Relaxed crystal structures

Co2WN3 (Cmc21), relaxed in r2SCAN:
{"group": "Cmc2_1", "cell": {"a": 9.306, "b": 5.483, "c": 5.319}, "sites": [["Co", "8b", 0.1588, 0.3226, 0], ["W", "4a", 0, 0.1637, 0.437], ["N", "8b", 0.1671, 0.3422, 0.3701], ["N", "4a", 0, 0.17, 0.8056]]}

Pd2W2Mo3N3 (P3m1), relaxed in r2SCAN:
{"group": "P3m1", "cell": {"a": 2.861, "c": 17.261}, "sites": [["W", "1a", 0, 0, 0], ["N", "1b", "1/3", "2/3", 0.0802], ["Mo", "1a", 0, 0, 0.1638], ["N", "1b", "1/3", "2/3", 0.2433], ["Mo", "1a", 0, 0, 0.3272], ["Mo", "1b", "1/3", "2/3", 0.456], ["N", "1a", 0, 0, 0.5403], ["W", "1b", "1/3", "2/3", 0.6196], ["Pd", "1a", 0, 0, 0.742], ["Pd", "1b", "1/3", "2/3", 0.8778]]}

Pd2Mo5N3 (P3m1), no spin, relaxed in r2SCAN:
{"group": "P3m1", "cell": {"a": 2.859, "c": 17.228}, "sites": [["Mo", "1a", 0, 0, 0], ["N", "1b", "1/3", "2/3", 0.0806], ["Mo", "1a", 0, 0, 0.1624], ["N", "1b", "1/3", "2/3", 0.2427], ["Mo", "1a", 0, 0, 0.3262], ["Mo", "1b", "1/3", "2/3", 0.4564], ["N", "1a", 0, 0, 0.5386], ["Mo", "1b", "1/3", "2/3", 0.6183], ["Pd", "1a", 0, 0, 0.7418], ["Pd", "1b", "1/3", "2/3", 0.8766]]}

Mo8Pd4CN5 (P-6m2), relaxed in r2SCAN:
{"group": "P-6m2", "cell": {"a": 2.862, "c": 30.001}, "sites": [["N", "1c", "1/3", "2/3", 0], ["Mo", "2g", 0, 0, 0.0474], ["N", "2h", "1/3", "2/3", 0.0947], ["Mo", "2g", 0, 0, 0.1406], ["Pd", "2h", "1/3", "2/3", 0.2116], ["Pd", "2g", 0, 0, 0.2887], ["Mo", "2h", "1/3", "2/3", 0.3594], ["N", "2g", 0, 0, 0.4058], ["Mo", "2h", "1/3", "2/3", 0.4531], ["C", "1b", 0, 0, 0.5]]}

Pd4VMo7N6 (P-6m2), relaxed in r2SCAN:
{"group": "P-6m2", "cell": {"a": 2.838, "c": 29.946}, "sites": [["Mo", "1a", 0, 0, 0], ["N", "2h", "1/3", "2/3", 0.0472], ["Mo", "2g", 0, 0, 0.094], ["Pd", "2h", "1/3", "2/3", 0.1658], ["Pd", "2i", "2/3", "1/3", 0.2434], ["Mo", "2g", 0, 0, 0.3153], ["N", "2i", "2/3", "1/3", 0.3625], ["Mo", "2g", 0, 0, 0.4092], ["N", "2i", "2/3", "1/3", 0.4563], ["V", "1b", 0, 0, 0.5]]}

Pd4VMo7N6 (R3m), relaxed in r2SCAN:
{"group": "R3m", "cell": {"a": 2.826, "c": 90.242}, "sites": [["Mo", "3a", 0, 0, 0], ["N", "3a", 0, 0, 0.3495], ["Mo", "3a", 0, 0, 0.0313], ["Pd", "3a", 0, 0, 0.3886], ["Pd", "3a", 0, 0, 0.7478], ["Mo", "3a", 0, 0, 0.1052], ["N", "3a", 0, 0, 0.7868], ["Mo", "3a", 0, 0, 0.1365], ["N", "3a", 0, 0, 0.4859], ["V", "3a", 0, 0, 0.1667], ["N", "3a", 0, 0, 0.5143], ["Mo", "3a", 0, 0, 0.197], ["N", "3a", 0, 0, 0.88], ["Mo", "3a", 0, 0, 0.2283], ["Pd", "3a", 0, 0, 0.919], ["Pd", "3a", 0, 0, 0.6115], ["Mo", "3a", 0, 0, 0.9688], ["N", "3a", 0, 0, 0.6504]]}

Pd4V3Mo4N5 (P-6m2), relaxed in r2SCAN:
{"group": "P-6m2", "cell": {"a": 2.798, "c": 26.833}, "sites": [["V", "1a", 0, 0, 0], ["N", "2h", "1/3", "2/3", 0.0487], ["Mo", "2g", 0, 0, 0.101], ["Pd", "2h", "1/3", "2/3", 0.182], ["Pd", "2i", "2/3", "1/3", 0.2693], ["Mo", "2g", 0, 0, 0.3502], ["N", "2i", "2/3", "1/3", 0.4023], ["V", "2g", 0, 0, 0.4513], ["N", "1f", "2/3", "1/3", 0.5]]}
